Relaxed structures from a DFT study of atomic H adsorbed on hydroxylated monoclinic ZrO2(-111), with 2.3 terminal OH, 2.3 bridging OH and 2.3 H2O per nm²

They can include metastable forms and reference structures, such as a clean host or a free molecule. Learned potentials proposed many of the starting structures, and made any amorphous part.

A slab (H25O84Zr36, net moment 1 μB), relaxed in r2SCAN+rVV10 with the first 54 atoms held:
145
Lattice="11.9703 0 0 -4.9808 11.1149 0 0 0 28" pbc="T T F"
H 5.86 0.413 5.001
H 0.212 4.119 5
H 6.529 7.819 5
H 2.756 1.686 5.136
H 9.077 5.382 5.142
H 3.428 9.094 5.138
O 3.111 2.58 5.241
H 2.304 3.185 5.204
O -2.541 6.278 5.242
H 8.622 6.88 5.203
O 3.781 9.988 5.242
H 2.974 10.592 5.203
O 6.649 0.411 5.551
O 0.999 4.117 5.552
O 7.317 7.815 5.551
H 7.423 2.475 5.791
H 1.771 6.178 5.792
H -3.879 9.885 5.791
O 7.936 3.178 6.227
O 2.284 6.881 6.227
O -3.366 10.587 6.227
O 10.723 0.509 6.805
O 5.073 4.215 6.805
O -0.578 7.92 6.805
O 4.259 0.51 6.94
O -1.391 4.214 6.941
O 4.928 7.92 6.941
Zr 3.949 6.026 7.35
Zr -1.702 9.731 7.35
Zr 9.599 2.321 7.351
Zr 3.822 2.596 7.441
Zr -1.828 6.301 7.441
Zr 4.492 10.006 7.441
O 8.315 0.715 7.514
O 2.665 4.42 7.515
O -2.986 8.125 7.513
Zr 6.312 0.16 7.612
O 1.773 2 7.566
Zr 0.662 3.865 7.612
O 8.094 5.705 7.568
Zr 6.982 7.569 7.612
O 2.442 9.41 7.565
Zr 0.514 0.441 7.912
Zr 6.833 4.146 7.912
Zr 1.183 7.851 7.912
O 5.869 2.146 8.228
O 0.219 5.851 8.228
O 6.539 9.556 8.228
O -0.573 2.288 8.497
O 5.747 5.994 8.497
O 0.096 9.698 8.497
O 8.567 3.174 8.825
O 2.917 6.88 8.825
O -2.733 10.584 8.825
O 3.768 2.879 9.491
O -1.883 6.593 9.492
O 4.442 10.312 9.491
O 6.666 0.199 9.885
O 1.027 3.892 9.875
O 7.345 7.612 9.879
O 0.224 0.33 10.05
O 6.544 4.046 10.046
O 0.89 7.744 10.048
Zr 5.516 2.04 10.401
Zr -0.125 5.737 10.381
Zr 6.179 9.457 10.399
O 4.915 7.87 10.646
O 4.252 0.451 10.712
Zr -0.256 2.332 10.656
O -1.396 4.157 10.659
Zr 6.06 6.053 10.657
Zr 0.412 9.751 10.697
O 9.736 1.736 10.837
Zr 8.589 3.557 10.841
O 4.086 5.446 10.841
Zr 2.932 7.273 10.839
O -1.577 9.136 10.829
Zr -2.707 10.95 10.861
Zr 8.46 0.152 11.077
Zr 2.824 3.856 11.067
Zr -2.836 7.561 11.074
O 2.469 9.281 11.444
O 1.801 1.838 11.463
O 8.11 5.573 11.456
O 7.308 2.007 11.604
O 1.655 5.71 11.599
O -4.003 9.407 11.627
O 4.577 3.017 11.971
O -1.075 6.693 11.963
O 5.225 10.406 11.985
O -0.253 2.66 12.683
O 6.078 6.446 12.685
O 0.376 9.991 12.728
O 8.919 3.61 12.995
O 3.239 7.312 12.992
O -2.399 10.962 13.086
O 8.103 0.063 13.239
O 2.467 3.769 13.201
O -3.133 7.481 13.253
Zr 1.502 1.742 13.594
Zr 7.819 5.474 13.583
Zr 2.121 9.155 13.594
O 0.215 0.187 13.929
Zr 7.677 2.051 13.872
O 6.566 3.946 13.871
O 0.017 5.111 13.885
Zr 2.027 5.718 13.854
Zr -3.699 9.441 13.894
O 5.692 1.558 14.012
Zr 4.518 3.36 14.011
Zr -1.087 6.883 13.982
O 0.917 7.533 14.038
O 6.325 8.889 13.962
Zr 5.149 10.717 14.024
Zr -1.279 3.526 14.149
Zr 4.396 0.019 14.214
Zr 5.019 7.295 14.152
O 9.726 1.667 14.552
O 3.261 1.796 14.65
O 4.055 5.421 14.56
O -2.385 5.355 14.713
O -1.53 8.968 14.679
O 3.926 9.093 14.678
O 1.141 10.17 15.217
O 0.403 2.719 15.271
O 6.708 6.44 15.272
H -1.276 9 15.613
H 0.925 3.443 15.672
H 7.208 7.139 15.727
H 1.627 10.733 15.83
O 7.405 2.023 15.945
O 1.639 5.327 15.907
O -4.009 9.191 15.964
O 5.23 3.449 16.217
O 5.837 10.732 16.24
H 11.186 0.507 16.333
H 6.061 2.881 16.276
H 5.549 4.36 16.289
H 0.363 6.243 16.271
O -0.52 6.744 16.267
H 6.636 10.121 16.274
H 8.196 1.997 16.49
H 2.419 5.335 16.47
H -3.296 9.38 16.581
H -1.155 6.154 16.688

A slab (H25O84Zr36, net moment 1 μB), relaxed in r2SCAN+rVV10 with the first 54 atoms held:
145
Lattice="11.9703 0 0 -4.9808 11.1149 0 0 0 28" pbc="T T F"
H 5.86 0.413 5.001
H 0.212 4.119 5
H 6.529 7.819 5
H 2.756 1.686 5.136
H 9.077 5.382 5.142
H 3.428 9.094 5.138
O 3.111 2.58 5.241
H 2.304 3.185 5.204
O -2.541 6.278 5.242
H 8.622 6.88 5.203
O 3.781 9.988 5.242
H 2.974 10.592 5.203
O 6.649 0.411 5.551
O 0.999 4.117 5.552
O 7.317 7.815 5.551
H 7.423 2.475 5.791
H 1.771 6.178 5.792
H -3.879 9.885 5.791
O 7.936 3.178 6.227
O 2.284 6.881 6.227
O -3.366 10.587 6.227
O 10.723 0.509 6.805
O 5.073 4.215 6.805
O -0.578 7.92 6.805
O 4.259 0.51 6.94
O -1.391 4.214 6.941
O 4.928 7.92 6.941
Zr 3.949 6.026 7.35
Zr -1.702 9.731 7.35
Zr 9.599 2.321 7.351
Zr 3.822 2.596 7.441
Zr -1.828 6.301 7.441
Zr 4.492 10.006 7.441
O 8.315 0.715 7.514
O 2.665 4.42 7.515
O -2.986 8.125 7.513
Zr 6.312 0.16 7.612
O 1.773 2 7.566
Zr 0.662 3.865 7.612
O 8.094 5.705 7.568
Zr 6.982 7.569 7.612
O 2.442 9.41 7.565
Zr 0.514 0.441 7.912
Zr 6.833 4.146 7.912
Zr 1.183 7.851 7.912
O 5.869 2.146 8.228
O 0.219 5.851 8.228
O 6.539 9.556 8.228
O -0.573 2.288 8.497
O 5.747 5.994 8.497
O 0.096 9.698 8.497
O 8.567 3.174 8.825
O 2.917 6.88 8.825
O -2.733 10.584 8.825
O 3.768 2.877 9.491
O -1.881 6.595 9.493
O 4.442 10.313 9.49
O 6.665 0.198 9.884
O 1.027 3.894 9.875
O 7.346 7.612 9.88
O 0.223 0.33 10.049
O 6.544 4.045 10.046
O 0.889 7.743 10.05
Zr 5.518 2.039 10.4
Zr -0.126 5.738 10.385
Zr 6.178 9.457 10.398
O 4.916 7.869 10.642
O 4.251 0.452 10.708
Zr -0.256 2.335 10.658
O -1.397 4.158 10.655
Zr 6.061 6.053 10.657
Zr 0.409 9.752 10.697
O 9.737 1.736 10.838
Zr 8.59 3.556 10.843
O 4.087 5.444 10.839
Zr 2.934 7.271 10.838
O -1.578 9.137 10.832
Zr -2.708 10.953 10.859
Zr 8.46 0.153 11.076
Zr 2.825 3.854 11.065
Zr -2.834 7.559 11.076
O 2.467 9.281 11.441
O 1.797 1.839 11.46
O 8.111 5.57 11.453
O 7.309 2.004 11.605
O 1.657 5.707 11.6
O -4.004 9.409 11.626
O 4.578 3.013 11.972
O -1.075 6.691 11.973
O 5.221 10.405 11.983
O -0.252 2.678 12.684
O 6.08 6.442 12.684
O 0.377 9.998 12.73
O 8.92 3.607 12.996
O 3.253 7.311 12.985
O -2.399 10.969 13.082
O 8.101 0.06 13.241
O 2.469 3.766 13.197
O -3.14 7.479 13.25
Zr 1.498 1.747 13.594
Zr 7.822 5.471 13.582
Zr 2.132 9.153 13.582
Zr 2.033 5.714 13.848
O 0.21 0.19 13.917
Zr 7.679 2.049 13.874
O 6.567 3.938 13.871
O 0.02 5.122 13.912
Zr -3.708 9.443 13.879
O 5.693 1.544 14.015
Zr 4.52 3.356 14.011
Zr -1.095 6.879 13.999
O 0.931 7.539 14.001
O 6.318 8.889 13.952
Zr 5.146 10.718 14.025
Zr 4.393 0.015 14.217
Zr -1.278 3.531 14.163
Zr 5.024 7.293 14.153
O 9.725 1.667 14.55
O 3.261 1.794 14.649
O 4.061 5.416 14.553
O -2.377 5.357 14.695
O -1.559 8.971 14.67
O 3.924 9.09 14.681
O 1.128 10.127 15.236
O 0.407 2.715 15.266
O 6.711 6.435 15.267
H -1.442 9.134 15.619
H 0.926 3.444 15.667
H 7.218 7.119 15.737
H 1.619 10.713 15.824
O 7.398 2.003 15.945
O 1.657 5.264 15.89
O -4.022 9.204 15.953
O 5.23 3.437 16.215
O 5.83 10.725 16.234
H 11.173 0.5 16.345
H 6.058 2.863 16.275
H 5.558 4.344 16.295
H 0.352 6.188 16.275
O -0.388 6.874 16.267
H 6.635 10.115 16.263
H 0.108 7.698 16.371
H 8.184 1.992 16.497
H 2.434 5.24 16.457
H -3.341 9.375 16.61

A slab (H25O84Zr36, net moment 1 μB), relaxed in r2SCAN+rVV10 with the first 54 atoms held:
145
Lattice="11.9703 0 0 -4.9808 11.1149 0 0 0 28" pbc="T T F"
H 5.86 0.413 5.001
H 0.212 4.119 5
H 6.529 7.819 5
H 2.756 1.686 5.136
H 9.077 5.382 5.142
H 3.428 9.094 5.138
O 3.111 2.58 5.241
H 2.304 3.185 5.204
O -2.541 6.278 5.242
H 8.622 6.88 5.203
O 3.781 9.988 5.242
H 2.974 10.592 5.203
O 6.649 0.411 5.551
O 0.999 4.117 5.552
O 7.317 7.815 5.551
H 7.423 2.475 5.791
H 1.771 6.178 5.792
H -3.879 9.885 5.791
O 7.936 3.178 6.227
O 2.284 6.881 6.227
O -3.366 10.587 6.227
O 10.723 0.509 6.805
O 5.073 4.215 6.805
O -0.578 7.92 6.805
O 4.259 0.51 6.94
O -1.391 4.214 6.941
O 4.928 7.92 6.941
Zr 3.949 6.026 7.35
Zr -1.702 9.731 7.35
Zr 9.599 2.321 7.351
Zr 3.822 2.596 7.441
Zr -1.828 6.301 7.441
Zr 4.492 10.006 7.441
O 8.315 0.715 7.514
O 2.665 4.42 7.515
O -2.986 8.125 7.513
Zr 6.312 0.16 7.612
O 1.773 2 7.566
Zr 0.662 3.865 7.612
O 8.094 5.705 7.568
Zr 6.982 7.569 7.612
O 2.442 9.41 7.565
Zr 0.514 0.441 7.912
Zr 6.833 4.146 7.912
Zr 1.183 7.851 7.912
O 5.869 2.146 8.228
O 0.219 5.851 8.228
O 6.539 9.556 8.228
O -0.573 2.288 8.497
O 5.747 5.994 8.497
O 0.096 9.698 8.497
O 8.567 3.174 8.825
O 2.917 6.88 8.825
O -2.733 10.584 8.825
O 3.788 2.937 9.485
O -1.865 6.634 9.491
O 4.446 10.33 9.482
O 6.676 0.212 9.872
O 1.032 3.917 9.881
O 7.351 7.611 9.874
O 0.215 0.338 10.046
O 6.532 4.047 10.04
O 0.887 7.749 10.053
Zr 5.512 2.035 10.39
Zr -0.128 5.754 10.395
Zr 6.186 9.47 10.384
O 4.227 0.446 10.564
O -1.414 4.164 10.564
Zr 6.058 6.048 10.635
O 4.926 7.86 10.598
Zr -0.266 2.361 10.662
Zr 0.409 9.765 10.663
Zr 8.588 3.592 10.841
Zr -2.717 10.97 10.846
O 9.749 1.75 10.893
O 4.127 5.443 10.947
Zr 2.953 7.297 10.864
O -1.548 9.138 10.915
Zr 8.466 0.161 11.073
Zr 2.817 3.847 11.08
Zr -2.83 7.551 11.084
O 1.776 1.869 11.42
O 8.065 5.594 11.448
O 2.45 9.302 11.42
O 7.317 2.021 11.598
O 1.68 5.72 11.603
O -4.002 9.401 11.611
O 4.502 2.861 11.983
O -1.145 6.573 12.002
O 5.201 10.351 11.972
O -0.192 2.877 12.679
O 0.483 10.313 12.674
O 6.16 6.678 12.758
H 6.497 7.599 12.811
O 8.987 3.683 12.972
O 3.296 7.428 13.003
O -2.353 11.069 12.986
O 8.116 0.094 13.227
O 2.448 3.769 13.231
O -3.186 7.491 13.256
O 6.51 3.962 13.544
Zr 1.528 1.78 13.558
Zr 7.875 5.471 13.635
O 0.839 7.664 13.564
Zr 2.173 9.201 13.571
O 0.216 0.233 13.696
Zr 7.703 2.116 13.806
Zr 2.058 5.815 13.794
Zr -3.616 9.507 13.878
Zr 4.544 3.358 14
Zr -1.095 7.069 14.026
Zr 5.192 10.758 14.01
O 6.358 8.9 14.123
O 5.78 1.519 14.238
Zr -1.245 3.628 14.185
Zr -0.585 11.055 14.172
O 0.141 5.223 14.264
O 4.086 5.36 14.38
O 9.744 1.702 14.463
Zr 4.874 7.394 14.507
O -1.553 9.121 14.471
O 3.28 1.726 14.671
O -2.328 5.439 14.694
O 3.883 9.25 14.767
O 0.346 2.576 15.295
O 6.75 6.3 15.255
O 0.977 9.993 15.294
O 7.76 3.026 15.714
O 2.244 6.786 15.664
H 0.887 3.1 15.895
O -3.688 9.993 15.89
H 1.542 10.459 15.919
H 11.184 0.854 16.141
H 6.284 3.38 16.125
O 5.309 3.661 16.133
H 7.154 6.503 16.102
H 0.714 7.088 16.12
O -0.24 7.406 16.14
H -0.128 8.371 16.117
H 5.341 4.629 16.197
H 6.842 10.56 16.244
O 5.954 11.031 16.166
H 2.899 6.506 16.318
H 8.373 2.656 16.354
H -3.003 9.685 16.487

A slab (H24O84Zr36), relaxed in r2SCAN+rVV10 with the first 54 atoms held:
144
Lattice="11.9703 0 0 -4.9808 11.1149 0 0 0 28" pbc="T T F"
H 5.86 0.413 5.001
H 0.212 4.119 5
H 6.529 7.819 5
H 2.756 1.686 5.136
H 9.077 5.382 5.142
H 3.428 9.094 5.138
O 3.111 2.58 5.241
H 2.304 3.185 5.204
O -2.541 6.278 5.242
H 8.622 6.88 5.203
O 3.781 9.988 5.242
H 2.974 10.592 5.203
O 6.649 0.411 5.551
O 0.999 4.117 5.552
O 7.317 7.815 5.551
H 7.423 2.475 5.791
H 1.771 6.178 5.792
H -3.879 9.885 5.791
O 7.936 3.178 6.227
O 2.284 6.881 6.227
O -3.366 10.587 6.227
O 10.723 0.509 6.805
O 5.073 4.215 6.805
O -0.578 7.92 6.805
O 4.259 0.51 6.94
O -1.391 4.214 6.941
O 4.928 7.92 6.941
Zr 3.949 6.026 7.35
Zr -1.702 9.731 7.35
Zr 9.599 2.321 7.351
Zr 3.822 2.596 7.441
Zr -1.828 6.301 7.441
Zr 4.492 10.006 7.441
O 8.315 0.715 7.514
O 2.665 4.42 7.515
O -2.986 8.125 7.513
Zr 6.312 0.16 7.612
O 1.773 2 7.566
Zr 0.662 3.865 7.612
O 8.094 5.705 7.568
Zr 6.982 7.569 7.612
O 2.442 9.41 7.565
Zr 0.514 0.441 7.912
Zr 6.833 4.146 7.912
Zr 1.183 7.851 7.912
O 5.869 2.146 8.228
O 0.219 5.851 8.228
O 6.539 9.556 8.228
O -0.573 2.288 8.497
O 5.747 5.994 8.497
O 0.096 9.698 8.497
O 8.567 3.174 8.825
O 2.917 6.88 8.825
O -2.733 10.584 8.825
O 3.771 2.892 9.493
O -1.88 6.596 9.497
O 4.439 10.299 9.495
O 6.674 0.197 9.88
O 1.022 3.904 9.879
O 7.343 7.607 9.88
O 0.221 0.332 10.047
O 6.541 4.039 10.047
O 0.891 7.744 10.048
Zr 5.516 2.042 10.401
Zr -0.135 5.748 10.404
Zr 6.186 9.451 10.401
O 4.251 0.457 10.665
Zr -0.255 2.341 10.656
O -1.4 4.163 10.668
Zr 6.063 6.049 10.661
O 4.919 7.868 10.668
Zr 0.414 9.753 10.662
O 9.734 1.735 10.835
Zr 8.588 3.556 10.844
O 4.084 5.442 10.837
Zr 2.937 7.263 10.847
O -1.566 9.145 10.834
Zr -2.711 10.965 10.846
Zr 8.471 0.146 11.079
Zr 2.82 3.854 11.076
Zr -2.829 7.558 11.081
O 1.79 1.858 11.444
O 8.106 5.563 11.451
O 2.454 9.267 11.457
O 7.311 1.999 11.611
O 1.659 5.704 11.613
O -3.99 9.405 11.613
O 4.571 3.012 11.982
O -1.076 6.721 11.992
O 5.241 10.416 11.985
O -0.254 2.671 12.686
O 6.064 6.393 12.694
O 0.407 10.083 12.695
O 8.908 3.612 13.002
O 3.243 7.31 13.01
O -2.393 11.021 13.001
O 8.114 0.041 13.235
O 2.465 3.741 13.234
O -3.187 7.445 13.24
Zr 1.502 1.744 13.588
Zr 7.82 5.457 13.594
Zr 2.16 9.161 13.609
O 0.247 0.182 13.947
O 5.657 1.474 13.934
Zr 7.667 2.023 13.861
O 0.007 5.157 13.91
Zr 2.013 5.72 13.866
Zr -3.631 9.431 13.863
Zr 4.511 3.298 14.03
O 6.567 3.894 13.95
Zr -1.125 7.019 14.041
O 0.913 7.586 14.018
O 6.329 8.873 13.954
Zr 5.182 10.708 14.031
Zr -1.272 3.571 14.145
Zr 5.041 7.281 14.161
Zr -0.6 10.986 14.17
O -1.59 9.085 14.535
O 9.714 1.674 14.55
O 4.06 5.381 14.558
O 3.263 1.684 14.695
O -2.395 5.388 14.718
O 3.932 9.098 14.691
O 1.097 10.189 15.248
O 0.398 2.733 15.268
O 6.719 6.441 15.276
H 0.92 3.449 15.678
H 7.225 7.166 15.687
H 1.603 10.908 15.672
O 7.312 1.722 15.918
O 1.649 5.363 15.919
O -3.974 9.135 15.924
O 5.212 3.295 16.245
O 5.89 10.709 16.244
H 11.242 0.482 16.342
H 6.01 2.683 16.279
H 5.577 4.185 16.347
H 0.353 6.254 16.272
O -0.529 6.75 16.268
H 6.687 10.095 16.278
H 8.102 1.694 16.466
H 2.433 5.381 16.476
H -3.175 9.149 16.462
H -1.169 6.145 16.66
